Relaxed crystal structures

LaRu3Be2 (P6/mmm), relaxed in r2SCAN:
{"group": "P6/mmm", "cell": {"a": 5.349, "c": 3.695}, "sites": [["La", "1a", 0, 0, 0], ["Ru", "3g", 0.5, 0, 0.5], ["Be", "2c", "1/3", "2/3", 0]]}

Ca4La2Ru (C2/m), relaxed in r2SCAN:
{"group": "C2/m", "cell": {"a": 6.632, "b": 12.357, "c": 6.642, "beta": 104.34}, "sites": [["Ru", "2a", 0, 0, 0], ["La", "4i", 0.2437, 0, 0.7536], ["Ca", "8j", 0.2446, 0.1691, 0.243]]}

Ca7LaRu (Cmcm), relaxed in r2SCAN:
{"group": "Cmcm", "cell": {"a": 11.366, "b": 15.72, "c": 7.874}, "sites": [["Ca", "4a", 0, 0, 0], ["Ca", "8f", 0, 0.2533, 0.0053], ["Ca", "8g", 0.2464, 0.1252, 0.25], ["Ca", "8g", 0.2492, 0.3754, 0.25], ["La", "4b", 0, 0.5, 0], ["Ru", "4c", 0, 0.3991, 0.25]]}

Ca4LaRu (C2/c), relaxed in r2SCAN:
{"group": "C2/c", "cell": {"a": 6.97, "b": 19.657, "c": 7.883, "beta": 124.41}, "sites": [["La", "4a", 0, 0, 0], ["Ru", "4e", 0, 0.0814, 0.25], ["Ca", "8f", 0.0006, 0.1973, 0.0061], ["Ca", "8f", 0.4913, 0.1005, 0.4962]]}

Ba2Ca5LaRu (Cmcm), relaxed in r2SCAN:
{"group": "Cmcm", "cell": {"a": 11.808, "b": 16.109, "c": 8.02}, "sites": [["Ca", "4a", 0, 0, 0], ["Ca", "8f", 0, 0.2548, 0.0102], ["Ba", "8g", 0.2544, 0.1229, 0.25], ["Ca", "8g", 0.2449, 0.3752, 0.25], ["La", "4b", 0, 0.5, 0], ["Ru", "4c", 0, 0.4014, 0.25]]}
